Relaxed structures: P63/mmc MoSe2(0001) on P-3m1 Ba5Ta4O15(0001)

3 cells of MoSe2(0001) on 1 of Ba5Ta4O15(0001), with [01-10] along [11-20]; the film is strained by +0.8% and +0.8% in the plane and +0.0% along its normal. The learned potential PET-MAD placed the film on the substrate, for up to three pairs of terminations. DFT then relaxed up to 6 Å on each side of the interface, with the rest of the substrate held and the rest of the film rigid, and the same atoms of each slab alone.

The strained slab of P63/mmc MoSe2(0001) alone (12 Mo and 24 Se atoms), relaxed in r2SCAN+rVV10:
36
Lattice="5.779 0 0 -2.8895 5.0047 0 0 0 36" pbc="T T F"
Se 3.826 0.007 6.519
Se 0.937 1.676 6.519
Se 3.826 3.344 6.519
Mo 5.753 0.007 8.165
Mo 2.863 1.675 8.165
Mo -0.026 3.344 8.165
Se 3.826 0.007 9.813
Se 0.937 1.675 9.813
Se 3.826 3.344 9.813
Se 5.755 0.002 13.063
Se 2.865 1.671 13.063
Se -0.024 3.339 13.063
Mo 3.827 0.002 14.714
Mo 0.938 1.671 14.714
Mo 3.828 3.339 14.714
Se 5.754 0.003 16.366
Se 2.864 1.671 16.366
Se -0.025 3.339 16.366
Se 3.829 0.001 19.62
Se 0.939 1.669 19.62
Se 3.829 3.337 19.62
Mo 5.756 0 21.27
Mo 2.866 1.668 21.27
Mo -0.023 3.337 21.27
Se 0.94 1.668 22.921
Se 3.829 3.336 22.921
Se 0.94 5.004 22.921
Se 5.762 0.002 26.208
Se 2.873 1.67 26.208
Se -0.017 3.338 26.208
Mo 3.836 0.003 27.848
Mo 0.946 1.671 27.848
Mo 3.836 3.339 27.848
Se 5.763 0.004 29.494
Se 2.874 1.672 29.494
Se -0.016 3.34 29.494
